Relaxed structures from a DFT study of Os on Ru's site at the intrinsic stacking fault on (111) in Ru (Fm-3m)

They can include metastable forms, forms that only their symmetry keeps from distorting, and reference structures, such as a clean host or a free molecule. Many lattices were held, and may come from another functional. Learned potentials proposed many of the starting structures, and made any amorphous part.

A periodic cell with the fault and a point defect at one site (1 Os and 131 Ru atoms), relaxed in r2SCAN:
132
Lattice="8.0307 -4.6366 0 0 9.2731 0 0 0 23.9451" pbc="T T T"
Ru 4.015 -2.318 0.047
Ru 6.692 -2.318 0.047
Ru 0 0 0.046
Ru 2.677 0 0.046
Ru 5.354 0 0.047
Ru 1.338 2.318 0.046
Ru 4.015 2.318 0.047
Ru 6.692 2.318 0.047
Ru 0 4.637 0.047
Ru 2.677 4.637 0.047
Ru 5.354 4.636 0.047
Ru 1.338 6.955 0.047
Ru 5.354 -3.091 2.231
Ru 1.338 -0.772 2.23
Ru 4.015 -0.772 2.229
Ru 6.693 -0.773 2.231
Ru 0 1.545 2.23
Ru 2.677 1.545 2.23
Ru 5.354 1.545 2.231
Ru 1.338 3.863 2.229
Ru 4.015 3.864 2.231
Ru 6.693 3.864 2.229
Ru 0 6.182 2.231
Ru 2.677 6.182 2.231
Ru 6.692 -3.864 4.419
Ru 2.677 -1.545 4.419
Ru 5.355 -1.546 4.42
Ru 1.338 0.773 4.421
Ru 4.015 0.773 4.419
Ru 6.692 0.773 4.418
Ru 0 3.091 4.419
Ru 2.677 3.091 4.419
Ru 5.353 3.091 4.42
Ru 1.338 5.41 4.42
Ru 4.015 5.409 4.418
Ru 0 7.728 4.419
Ru 4.015 -2.318 6.591
Ru 6.69 -2.317 6.587
Ru 0 0 6.592
Ru 2.676 0 6.592
Ru 5.353 0.001 6.591
Ru 1.338 2.318 6.592
Ru 4.018 2.32 6.587
Ru 6.693 2.318 6.591
Ru 0 4.636 6.591
Ru 2.677 4.636 6.591
Ru 5.354 4.637 6.591
Ru 1.338 6.952 6.587
Ru 5.353 -3.091 8.8
Ru 1.338 -0.774 8.801
Ru 4.018 -0.775 8.794
Ru 6.692 -0.772 8.8
Ru -0.001 1.546 8.801
Ru 2.678 1.546 8.801
Ru 5.354 1.545 8.8
Ru 1.338 3.867 8.794
Ru 4.015 3.864 8.8
Ru 6.689 3.862 8.794
Ru -0.001 6.182 8.8
Ru 2.677 6.182 8.8
Ru 2.681 -1.546 10.961
Ru 5.353 -1.545 10.961
Os 1.338 0.773 10.959
Ru 4.018 0.77 10.961
Ru 6.692 0.773 10.961
Ru 0.002 3.094 10.961
Ru 2.675 3.094 10.961
Ru 5.355 3.091 10.961
Ru 8.027 3.091 10.961
Ru 1.338 5.408 10.961
Ru 4.015 5.409 10.961
Ru 6.69 5.406 10.961
Ru 5.354 -3.091 13.069
Ru 8.029 -3.09 13.069
Ru 4.016 -0.773 13.072
Ru 6.692 -0.773 13.069
Ru 2.679 1.547 13.069
Ru 5.353 1.546 13.069
Ru 1.338 3.864 13.072
Ru 4.015 3.863 13.069
Ru 6.692 3.863 13.072
Ru 0 6.182 13.069
Ru 2.677 6.182 13.069
Ru 1.338 8.498 13.069
Ru 2.678 -1.546 15.236
Ru 5.353 -1.545 15.232
Ru 1.338 0.773 15.23
Ru 4.016 0.772 15.236
Ru 6.692 0.773 15.232
Ru 0 3.092 15.236
Ru 2.677 3.092 15.236
Ru 5.355 3.092 15.232
Ru 8.03 3.091 15.236
Ru 1.338 5.408 15.232
Ru 4.015 5.409 15.232
Ru 6.692 5.409 15.236
Ru 4.016 -2.319 17.442
Ru 6.693 -2.318 17.443
Ru 0.001 0 17.442
Ru 2.676 0 17.442
Ru 5.354 0 17.442
Ru 1.338 2.318 17.442
Ru 4.015 2.318 17.443
Ru 6.692 2.318 17.442
Ru 0 4.637 17.442
Ru 2.677 4.637 17.442
Ru 5.353 4.636 17.442
Ru 1.338 6.955 17.443
Ru 5.354 -3.091 19.616
Ru 1.338 -0.773 19.615
Ru 4.015 -0.773 19.616
Ru 6.692 -0.773 19.616
Ru 0 1.546 19.615
Ru 2.677 1.546 19.615
Ru 5.354 1.546 19.616
Ru 1.338 3.864 19.616
Ru 4.015 3.864 19.616
Ru 6.692 3.864 19.616
Ru 0 6.182 19.616
Ru 2.677 6.182 19.616
Ru 6.692 -3.864 21.806
Ru 2.677 -1.545 21.806
Ru 5.354 -1.546 21.806
Ru 1.338 0.773 21.806
Ru 4.015 0.773 21.806
Ru 6.692 0.773 21.806
Ru 0 3.091 21.806
Ru 2.677 3.091 21.806
Ru 5.354 3.091 21.806
Ru 1.338 5.409 21.806
Ru 4.015 5.409 21.806
Ru 0 7.728 21.806

A periodic cell with the fault and a point defect at one site (1 Os and 131 Ru atoms), relaxed in r2SCAN:
132
Lattice="8.0307 -4.6366 0 0 9.2731 0 0 0 23.9451" pbc="T T T"
Ru 4.016 -2.318 0.047
Ru 6.692 -2.318 0.047
Ru 0.001 0 0.046
Ru 2.677 0 0.046
Ru 5.353 0 0.046
Ru 1.339 2.318 0.046
Ru 4.015 2.318 0.046
Ru 6.692 2.318 0.047
Ru 0 4.637 0.047
Ru 2.677 4.636 0.046
Ru 5.354 4.637 0.047
Ru 1.338 6.955 0.047
Ru 5.354 -3.091 2.228
Ru 1.338 -0.773 2.23
Ru 4.015 -0.773 2.23
Ru 6.693 -0.773 2.232
Ru 0 1.546 2.23
Ru 2.677 1.546 2.232
Ru 5.354 1.546 2.23
Ru 1.338 3.864 2.23
Ru 4.015 3.864 2.23
Ru 6.692 3.863 2.232
Ru 0 6.182 2.228
Ru 2.677 6.183 2.232
Ru 6.694 -3.863 4.42
Ru 5.352 -1.545 4.42
Ru 8.028 -1.544 4.417
Ru 1.338 0.773 4.42
Ru 4.016 0.773 4.42
Ru 6.691 0.774 4.42
Ru 2.677 3.092 4.42
Ru 5.356 3.092 4.417
Ru 1.338 5.408 4.42
Ru 4.016 5.408 4.42
Ru 0.002 7.728 4.42
Ru 2.677 7.725 4.417
Ru 6.691 -2.318 6.592
Ru 2.677 0.001 6.593
Ru 5.358 -0.002 6.588
Ru 8.03 0 6.592
Ru 1.339 2.318 6.593
Ru 4.015 2.318 6.593
Ru 6.693 2.319 6.592
Ru 2.677 4.641 6.588
Ru 5.355 4.637 6.592
Ru 8.027 4.634 6.588
Ru 1.339 6.954 6.592
Ru 4.015 6.954 6.592
Ru 5.354 -3.091 8.798
Ru 1.34 -0.772 8.8
Ru 4.014 -0.772 8.8
Ru 6.692 -0.773 8.8
Ru 0.001 1.546 8.8
Os 2.677 1.546 8.795
Ru 5.353 1.546 8.8
Ru 1.338 3.862 8.8
Ru 4.016 3.862 8.8
Ru 6.692 3.864 8.8
Ru 0 6.182 8.798
Ru 2.677 6.182 8.8
Ru 6.692 -3.864 10.962
Ru 5.354 -1.545 10.962
Ru 8.028 -1.544 10.963
Ru 1.337 0.772 10.962
Ru 4.017 0.772 10.962
Ru 6.692 0.773 10.962
Ru 2.677 3.093 10.962
Ru 5.357 3.093 10.963
Ru 1.338 5.409 10.962
Ru 4.015 5.409 10.962
Ru 0 7.728 10.962
Ru 2.677 7.724 10.963
Ru 5.354 -3.091 13.07
Ru 1.339 -0.773 13.07
Ru 4.015 -0.773 13.07
Ru 6.692 -0.773 13.07
Ru 0 1.546 13.07
Ru 2.677 1.546 13.07
Ru 5.354 1.546 13.07
Ru 1.338 3.864 13.07
Ru 4.016 3.864 13.07
Ru 6.693 3.864 13.07
Ru 0 6.182 13.07
Ru 2.677 6.182 13.07
Ru 6.692 -3.864 15.232
Ru 2.677 -1.546 15.234
Ru 5.354 -1.546 15.232
Ru 1.338 0.773 15.232
Ru 4.016 0.773 15.232
Ru 6.692 0.773 15.232
Ru 0 3.091 15.234
Ru 2.677 3.091 15.232
Ru 5.354 3.091 15.234
Ru 1.339 5.41 15.232
Ru 4.015 5.41 15.232
Ru 0 7.728 15.232
Ru 4.015 -2.318 17.441
Ru 6.692 -2.318 17.441
Ru 0 0 17.441
Ru 2.677 0 17.441
Ru 5.354 0 17.441
Ru 1.339 2.318 17.441
Ru 4.015 2.318 17.441
Ru 6.692 2.318 17.441
Ru 0 4.637 17.441
Ru 2.677 4.637 17.441
Ru 5.354 4.637 17.441
Ru 1.338 6.955 17.441
Ru 5.354 -3.091 19.615
Ru 1.338 -0.773 19.615
Ru 4.016 -0.773 19.615
Ru 6.692 -0.773 19.615
Ru 0 1.545 19.615
Ru 2.677 1.546 19.615
Ru 5.354 1.545 19.615
Ru 1.339 3.864 19.615
Ru 4.015 3.864 19.615
Ru 6.692 3.864 19.615
Ru 0 6.182 19.615
Ru 2.677 6.182 19.615
Ru 6.692 -3.864 21.806
Ru 2.677 -1.545 21.805
Ru 5.354 -1.546 21.806
Ru 1.338 0.773 21.806
Ru 4.016 0.773 21.806
Ru 6.693 0.773 21.806
Ru 0 3.091 21.805
Ru 2.677 3.091 21.806
Ru 5.354 3.091 21.805
Ru 1.338 5.41 21.806
Ru 4.015 5.41 21.806
Ru 0 7.727 21.806

A periodic cell with the fault and a point defect at one site (1 Os and 131 Ru atoms), relaxed in r2SCAN:
132
Lattice="8.0307 -4.6366 0 0 9.2731 0 0 0 23.9451" pbc="T T T"
Ru 4.016 -2.319 0.047
Ru 6.692 -2.318 0.046
Ru 0 0 0.047
Ru 2.677 0 0.046
Ru 5.354 0 0.045
Ru 1.339 2.319 0.046
Ru 4.015 2.318 0.047
Ru 6.692 2.318 0.046
Ru 0 4.637 0.047
Ru 2.677 4.637 0.045
Ru 5.353 4.637 0.046
Ru 1.339 6.954 0.046
Ru 5.352 -3.09 2.227
Ru 1.34 -0.774 2.23
Ru 4.013 -0.772 2.231
Ru 6.693 -0.775 2.231
Ru 0 1.547 2.23
Ru 2.679 1.547 2.227
Ru 5.355 1.547 2.231
Ru 1.338 3.862 2.231
Ru 4.017 3.864 2.231
Ru 6.691 3.863 2.23
Ru 0 6.179 2.227
Ru 2.675 6.184 2.231
Ru 6.693 -3.864 4.42
Ru 2.681 -1.548 4.418
Ru 5.353 -1.544 4.421
Ru 1.337 0.772 4.42
Ru 4.017 0.773 4.421
Ru 6.692 0.772 4.421
Ru 0 3.095 4.418
Ru 2.678 3.092 4.421
Ru 5.35 3.089 4.418
Ru 1.339 5.408 4.421
Ru 4.014 5.409 4.421
Ru 0 7.729 4.42
Ru 4.015 -2.318 6.593
Ru 6.694 -2.319 6.592
Os 0 0 6.592
Ru 2.675 -0.001 6.592
Ru 5.354 0 6.592
Ru 1.336 2.317 6.592
Ru 4.016 2.319 6.593
Ru 6.692 2.32 6.592
Ru 0 4.636 6.593
Ru 2.677 4.637 6.592
Ru 5.356 4.635 6.592
Ru 1.339 6.957 6.592
Ru 5.35 -3.089 8.804
Ru 1.335 -0.771 8.799
Ru 4.017 -0.773 8.8
Ru 6.691 -0.771 8.8
Ru 0 1.542 8.799
Ru 2.681 1.548 8.804
Ru 5.353 1.544 8.8
Ru 1.34 3.865 8.8
Ru 4.013 3.864 8.8
Ru 6.696 3.866 8.799
Ru 0 6.177 8.804
Ru 2.678 6.18 8.8
Ru 6.692 -3.863 10.963
Ru 2.677 -1.546 10.963
Ru 5.354 -1.545 10.962
Ru 1.339 0.773 10.963
Ru 4.015 0.772 10.962
Ru 6.692 0.773 10.962
Ru 0 3.092 10.963
Ru 2.676 3.091 10.962
Ru 5.353 3.091 10.963
Ru 1.339 5.41 10.962
Ru 4.015 5.409 10.962
Ru 0 7.727 10.963
Ru 5.354 -3.091 13.07
Ru 1.338 -0.773 13.069
Ru 4.015 -0.773 13.069
Ru 6.692 -0.773 13.069
Ru 0 1.545 13.069
Ru 2.677 1.546 13.07
Ru 5.354 1.546 13.069
Ru 1.338 3.864 13.069
Ru 4.015 3.864 13.069
Ru 6.692 3.864 13.069
Ru 0 6.182 13.07
Ru 2.677 6.182 13.069
Ru 6.692 -3.864 15.232
Ru 2.677 -1.545 15.232
Ru 5.354 -1.546 15.232
Ru 1.339 0.773 15.232
Ru 4.015 0.773 15.232
Ru 6.693 0.773 15.232
Ru 0 3.091 15.232
Ru 2.677 3.091 15.232
Ru 5.354 3.091 15.232
Ru 1.338 5.409 15.232
Ru 4.016 5.409 15.232
Ru 0 7.727 15.232
Ru 4.015 -2.318 17.441
Ru 6.692 -2.318 17.44
Ru 0 0 17.44
Ru 2.677 0 17.44
Ru 5.354 0 17.441
Ru 1.338 2.318 17.44
Ru 4.015 2.318 17.441
Ru 6.692 2.318 17.44
Ru 0 4.637 17.441
Ru 2.677 4.637 17.441
Ru 5.354 4.636 17.44
Ru 1.339 6.955 17.44
Ru 5.354 -3.091 19.614
Ru 1.339 -0.773 19.615
Ru 4.015 -0.773 19.615
Ru 6.692 -0.773 19.615
Ru 0 1.546 19.615
Ru 2.677 1.545 19.614
Ru 5.354 1.546 19.615
Ru 1.338 3.864 19.615
Ru 4.015 3.864 19.615
Ru 6.692 3.864 19.615
Ru 0 6.182 19.614
Ru 2.677 6.182 19.615
Ru 6.693 -3.864 21.806
Ru 2.676 -1.545 21.804
Ru 5.354 -1.545 21.806
Ru 1.338 0.773 21.806
Ru 4.016 0.773 21.806
Ru 6.692 0.773 21.806
Ru 0 3.091 21.804
Ru 2.677 3.091 21.806
Ru 5.354 3.091 21.804
Ru 1.339 5.409 21.806
Ru 4.015 5.409 21.806
Ru 0 7.728 21.806

A periodic cell with the fault and a point defect at one site (1 Os and 131 Ru atoms), relaxed in r2SCAN:
132
Lattice="8.0307 -4.6366 0 0 9.2731 0 0 0 23.9451" pbc="T T T"
Ru 6.691 -2.318 0.047
Ru 2.677 0.001 0.047
Ru 5.357 -0.002 0.043
Ru 8.03 0.001 0.047
Ru 1.339 2.318 0.047
Ru 4.015 2.318 0.047
Ru 6.693 2.319 0.047
Ru 2.677 4.641 0.043
Ru 5.355 4.637 0.047
Ru 8.027 4.635 0.043
Ru 1.338 6.954 0.047
Ru 4.016 6.954 0.047
Ru 5.354 -3.091 2.231
Ru 1.339 -0.771 2.231
Ru 4.015 -0.771 2.231
Ru 6.692 -0.773 2.231
Ru 0.002 1.545 2.231
Os 2.677 1.546 2.229
Ru 5.352 1.545 2.231
Ru 1.339 3.862 2.231
Ru 4.014 3.862 2.231
Ru 6.692 3.864 2.231
Ru 0 6.182 2.231
Ru 2.677 6.182 2.231
Ru 5.355 -1.546 4.421
Ru 8.026 -1.543 4.424
Ru 1.34 0.773 4.42
Ru 4.014 0.773 4.42
Ru 6.693 0.772 4.421
Ru 2.677 3.09 4.42
Ru 5.358 3.093 4.424
Ru 8.03 3.09 4.421
Ru 1.338 5.41 4.421
Ru 4.015 5.41 4.421
Ru 6.691 5.409 4.421
Ru 2.677 7.723 4.424
Ru 4.016 -2.317 6.593
Ru 6.693 -2.32 6.593
Ru 2.677 0 6.594
Ru 5.356 -0.001 6.595
Ru 1.338 2.318 6.594
Ru 4.015 2.318 6.594
Ru 6.691 2.317 6.593
Ru 0.002 4.636 6.593
Ru 2.677 4.639 6.595
Ru 5.352 4.636 6.593
Ru 8.029 4.635 6.595
Ru 1.338 6.956 6.593
Ru 5.354 -3.091 8.802
Ru 1.339 -0.773 8.801
Ru 4.015 -0.773 8.801
Ru 6.692 -0.772 8.8
Ru 0 1.546 8.801
Ru 2.677 1.546 8.799
Ru 5.354 1.546 8.801
Ru 1.338 3.864 8.801
Ru 4.016 3.864 8.801
Ru 6.693 3.864 8.8
Ru 0 6.182 8.802
Ru 2.677 6.181 8.8
Ru 6.692 -3.864 10.962
Ru 2.677 -1.545 10.963
Ru 5.354 -1.546 10.962
Ru 1.339 0.773 10.962
Ru 4.015 0.773 10.962
Ru 6.692 0.773 10.962
Ru 0 3.091 10.963
Ru 2.677 3.091 10.962
Ru 5.353 3.091 10.963
Ru 1.338 5.409 10.962
Ru 4.015 5.409 10.962
Ru 0 7.728 10.962
Ru 5.354 -3.091 13.069
Ru 1.338 -0.773 13.069
Ru 4.015 -0.773 13.069
Ru 6.692 -0.773 13.069
Ru 0 1.545 13.069
Ru 2.677 1.546 13.069
Ru 5.354 1.545 13.069
Ru 1.338 3.864 13.069
Ru 4.015 3.864 13.069
Ru 6.692 3.864 13.069
Ru 0 6.182 13.069
Ru 2.677 6.182 13.069
Ru 6.692 -3.864 15.232
Ru 2.677 -1.546 15.232
Ru 5.354 -1.545 15.232
Ru 1.338 0.773 15.232
Ru 4.015 0.773 15.232
Ru 6.692 0.773 15.232
Ru 0 3.091 15.232
Ru 2.677 3.091 15.232
Ru 5.354 3.091 15.232
Ru 1.339 5.409 15.232
Ru 4.015 5.409 15.232
Ru 0 7.728 15.232
Ru 4.015 -2.318 17.44
Ru 6.692 -2.318 17.44
Ru 0 0 17.439
Ru 2.677 0 17.44
Ru 5.354 0 17.439
Ru 1.338 2.318 17.44
Ru 4.015 2.318 17.44
Ru 6.692 2.318 17.44
Ru 0 4.637 17.44
Ru 2.677 4.636 17.439
Ru 5.354 4.637 17.44
Ru 1.338 6.955 17.44
Ru 5.354 -3.091 19.612
Ru 1.338 -0.773 19.613
Ru 4.016 -0.773 19.613
Ru 6.693 -0.773 19.615
Ru 0 1.545 19.613
Ru 2.677 1.546 19.615
Ru 5.354 1.545 19.613
Ru 1.339 3.864 19.613
Ru 4.015 3.864 19.613
Ru 6.692 3.864 19.615
Ru 0 6.182 19.612
Ru 2.677 6.183 19.615
Ru 6.693 -3.863 21.805
Ru 5.353 -1.545 21.805
Ru 8.029 -1.545 21.803
Ru 1.338 0.773 21.805
Ru 4.015 0.773 21.805
Ru 6.692 0.773 21.805
Ru 2.677 3.091 21.805
Ru 5.355 3.092 21.803
Ru 1.338 5.408 21.805
Ru 4.016 5.408 21.805
Ru 0.001 7.728 21.805
Ru 2.677 7.726 21.803

A periodic cell with the fault and a point defect at one site (1 Os and 131 Ru atoms), relaxed in r2SCAN:
132
Lattice="8.0307 -4.6366 0 0 9.2731 0 0 0 23.9451" pbc="T T T"
Ru 4.015 -2.318 0.044
Ru 6.693 -2.319 0.044
Os 0 0 0.044
Ru 2.676 0 0.044
Ru 5.354 0 0.044
Ru 1.338 2.317 0.044
Ru 4.015 2.318 0.044
Ru 6.693 2.319 0.044
Ru 0 4.637 0.044
Ru 2.677 4.637 0.044
Ru 5.355 4.637 0.044
Ru 1.338 6.956 0.044
Ru 5.351 -3.089 2.231
Ru 1.338 -0.773 2.229
Ru 4.016 -0.773 2.229
Ru 6.692 -0.772 2.229
Ru 0 1.545 2.229
Ru 2.68 1.547 2.231
Ru 5.353 1.545 2.229
Ru 1.339 3.865 2.229
Ru 4.015 3.864 2.229
Ru 6.693 3.864 2.229
Ru 0 6.179 2.231
Ru 2.677 6.182 2.229
Ru 6.692 -3.864 4.421
Ru 2.679 -1.546 4.422
Ru 5.355 -1.546 4.42
Ru 1.339 0.773 4.421
Ru 4.015 0.772 4.42
Ru 6.692 0.774 4.42
Ru 0 3.093 4.422
Ru 2.676 3.091 4.42
Ru 5.352 3.09 4.422
Ru 1.339 5.41 4.42
Ru 4.016 5.408 4.42
Ru 0 7.727 4.421
Ru 4.016 -2.318 6.592
Ru 6.692 -2.318 6.593
Ru 0 0 6.592
Ru 2.677 0 6.593
Ru 5.354 0 6.593
Ru 1.339 2.318 6.593
Ru 4.015 2.318 6.592
Ru 6.692 2.318 6.593
Ru 0 4.637 6.592
Ru 2.677 4.637 6.593
Ru 5.354 4.637 6.593
Ru 1.338 6.955 6.593
Ru 5.354 -3.091 8.802
Ru 1.338 -0.773 8.801
Ru 4.015 -0.773 8.801
Ru 6.692 -0.773 8.801
Ru 0 1.546 8.801
Ru 2.677 1.545 8.802
Ru 5.354 1.546 8.801
Ru 1.338 3.864 8.801
Ru 4.015 3.864 8.801
Ru 6.692 3.864 8.801
Ru 0 6.183 8.802
Ru 2.677 6.182 8.801
Ru 6.692 -3.864 10.963
Ru 2.677 -1.546 10.963
Ru 5.354 -1.545 10.963
Ru 1.338 0.773 10.963
Ru 4.015 0.773 10.963
Ru 6.692 0.773 10.963
Ru 0 3.091 10.963
Ru 2.677 3.091 10.963
Ru 5.354 3.091 10.963
Ru 1.339 5.409 10.963
Ru 4.015 5.409 10.963
Ru 0 7.728 10.963
Ru 5.354 -3.091 13.07
Ru 1.338 -0.773 13.07
Ru 4.015 -0.773 13.071
Ru 6.692 -0.773 13.071
Ru 0 1.545 13.07
Ru 2.677 1.546 13.07
Ru 5.354 1.545 13.071
Ru 1.339 3.864 13.071
Ru 4.015 3.864 13.071
Ru 6.692 3.864 13.07
Ru 0 6.182 13.07
Ru 2.677 6.182 13.071
Ru 6.692 -3.864 15.232
Ru 2.677 -1.545 15.232
Ru 5.354 -1.546 15.233
Ru 1.338 0.773 15.232
Ru 4.015 0.773 15.233
Ru 6.692 0.773 15.233
Ru 0 3.091 15.232
Ru 2.677 3.091 15.233
Ru 5.354 3.091 15.232
Ru 1.338 5.409 15.233
Ru 4.015 5.409 15.233
Ru 0 7.728 15.232
Ru 4.015 -2.318 17.442
Ru 6.692 -2.318 17.441
Ru 0 0 17.442
Ru 2.677 0 17.441
Ru 5.354 0 17.44
Ru 1.338 2.319 17.441
Ru 4.016 2.318 17.442
Ru 6.692 2.318 17.441
Ru 0 4.636 17.442
Ru 2.677 4.637 17.44
Ru 5.354 4.636 17.441
Ru 1.339 6.955 17.441
Ru 5.352 -3.09 19.612
Ru 1.339 -0.773 19.613
Ru 4.015 -0.772 19.614
Ru 6.692 -0.774 19.614
Ru 0 1.546 19.613
Ru 2.679 1.546 19.612
Ru 5.355 1.546 19.614
Ru 1.339 3.863 19.614
Ru 4.016 3.865 19.614
Ru 6.692 3.864 19.613
Ru 0 6.18 19.612
Ru 2.676 6.182 19.614
Ru 6.693 -3.864 21.805
Ru 2.68 -1.547 21.803
Ru 5.353 -1.545 21.804
Ru 1.338 0.773 21.805
Ru 4.016 0.773 21.804
Ru 6.692 0.772 21.804
Ru 0 3.094 21.803
Ru 2.677 3.092 21.804
Ru 5.351 3.089 21.803
Ru 1.339 5.409 21.804
Ru 4.015 5.41 21.804
Ru 0 7.728 21.805
